Relaxed structures from a DFT study of these cases:
- a 2-atom Ti cluster on α-cristobalite SiO2(101) with 4.9 F per nm²
- a single Ti adatom on α-cristobalite SiO2(101) with 4.9 F per nm²
- a 3-atom Ti cluster on α-cristobalite SiO2(101) with 4.9 F per nm²
- a 4-atom Ti cluster on α-cristobalite SiO2(101) with 4.9 F per nm²
- a 5-atom Ti cluster on α-cristobalite SiO2(101) with 4.9 F per nm²
- a 6-atom Ti cluster on α-cristobalite SiO2(101) with 4.9 F per nm²

They can include metastable forms and reference structures, such as a clean host or a free molecule. Learned potentials proposed many of the starting structures, and made any amorphous part.

A slab (F8H8O56Si32Ti6, net moment 4 μB), relaxed in rev-vdW-DF2 with the first 40 atoms held:
110
Lattice="12.8567 0 0 -2.0524 12.6918 0 0 0 26.7" pbc="T T F"
H 7.08 2.814 2
H 3.353 5.987 2
H -0.375 9.16 2
H 8.755 12.333 2
H 1.73 0.184 2.474
H 10.859 3.357 2.474
H 7.132 6.53 2.474
H 3.405 9.703 2.474
O 5.86 1.102 3.332
O 2.133 4.275 3.332
O 11.262 7.448 3.332
O 7.535 10.621 3.332
Si 6.589 2.542 3.355
Si 2.862 5.715 3.355
Si -0.866 8.888 3.355
Si 8.264 12.061 3.355
Si 2.254 0.294 3.843
O 9.267 0.518 3.774
Si 11.383 3.467 3.843
O 5.539 3.691 3.774
Si 7.656 6.64 3.843
O 1.812 6.864 3.774
Si 3.929 9.813 3.843
O 10.941 10.037 3.774
O 0 2.816 3.898
O 9.129 5.989 3.898
O 5.402 9.162 3.898
O 1.675 12.335 3.898
Si 5.232 0.017 4.345
O 2.383 1.84 4.29
Si 1.505 3.19 4.345
O 11.512 5.013 4.29
Si 10.634 6.363 4.345
O 7.785 8.186 4.29
Si 6.907 9.536 4.345
O 4.058 11.359 4.29
O 7.806 2.578 4.414
O 4.078 5.75 4.414
O 0.351 8.923 4.414
O 9.48 12.096 4.414
Si 5.381 4.891 4.843
Si 9.105 1.717 4.864
O 10.414 2.679 4.891
O 6.69 5.846 4.879
Si 1.649 8.064 4.85
O 2.958 9.023 4.894
Si 10.784 11.236 4.866
O -0.767 12.201 4.891
O 5.232 0.667 5.85
O 1.538 3.852 5.832
O 10.682 7.028 5.832
O 6.903 10.035 5.898
O 5.23 4.209 6.299
O 1.426 7.459 6.345
O 8.926 1.118 6.363
O 10.63 10.642 6.37
Si 4.85 0.483 7.425
Si 1.175 3.588 7.388
Si 10.284 6.78 7.381
O 0.509 2.122 7.507
O 9.638 5.301 7.494
Si 6.434 9.873 7.456
O 2.133 11.691 7.554
O 11.175 0.619 7.697
O 7.452 3.756 7.733
Si 6.013 4.53 7.681
O 3.687 6.817 7.676
Si 2.269 7.598 7.726
Si 9.689 1.266 7.797
O 5.557 8.567 7.784
O -0.03 10.146 7.822
Si -1.522 10.796 7.834
O 5.484 11.155 7.771
O 0.056 4.673 7.879
O 6.283 6.106 7.904
O 9.205 7.872 7.883
O 3.833 1.614 7.968
O 9.866 2.821 8.236
O 2.378 9.142 8.201
O 2.509 3.809 8.306
Si 8.917 4.125 8.325
O 11.626 6.928 8.308
O -1.362 12.342 8.301
O 6.185 0.613 8.355
Si 12.622 0.972 8.358
O 7.756 9.988 8.416
Si 1.465 10.475 8.366
Si 5.224 7.182 8.639
O 5.001 3.966 8.84
Si -0.043 5.97 8.833
Si 5.357 12.362 8.829
O 8.79 0.517 8.923
O 1.415 6.732 8.877
Si 9.041 9.132 8.893
O 10.392 10.028 8.9
Si 3.566 2.709 9.197
Ti 3.397 5.468 9.469
F 12.342 1.428 9.855
F 2.109 1.915 9.937
F 8.767 4.563 9.851
F 1.403 10.836 9.914
F 6.392 7.653 10.058
F -0.367 5.561 10.336
F 5.054 11.808 10.287
F 8.888 8.64 10.39
Ti 4.989 4.098 10.929
Ti 5.051 6.636 11.216
Ti 2.678 3.285 11.525
Ti 2.71 5.833 12.01
Ti 4.194 4.367 13.328
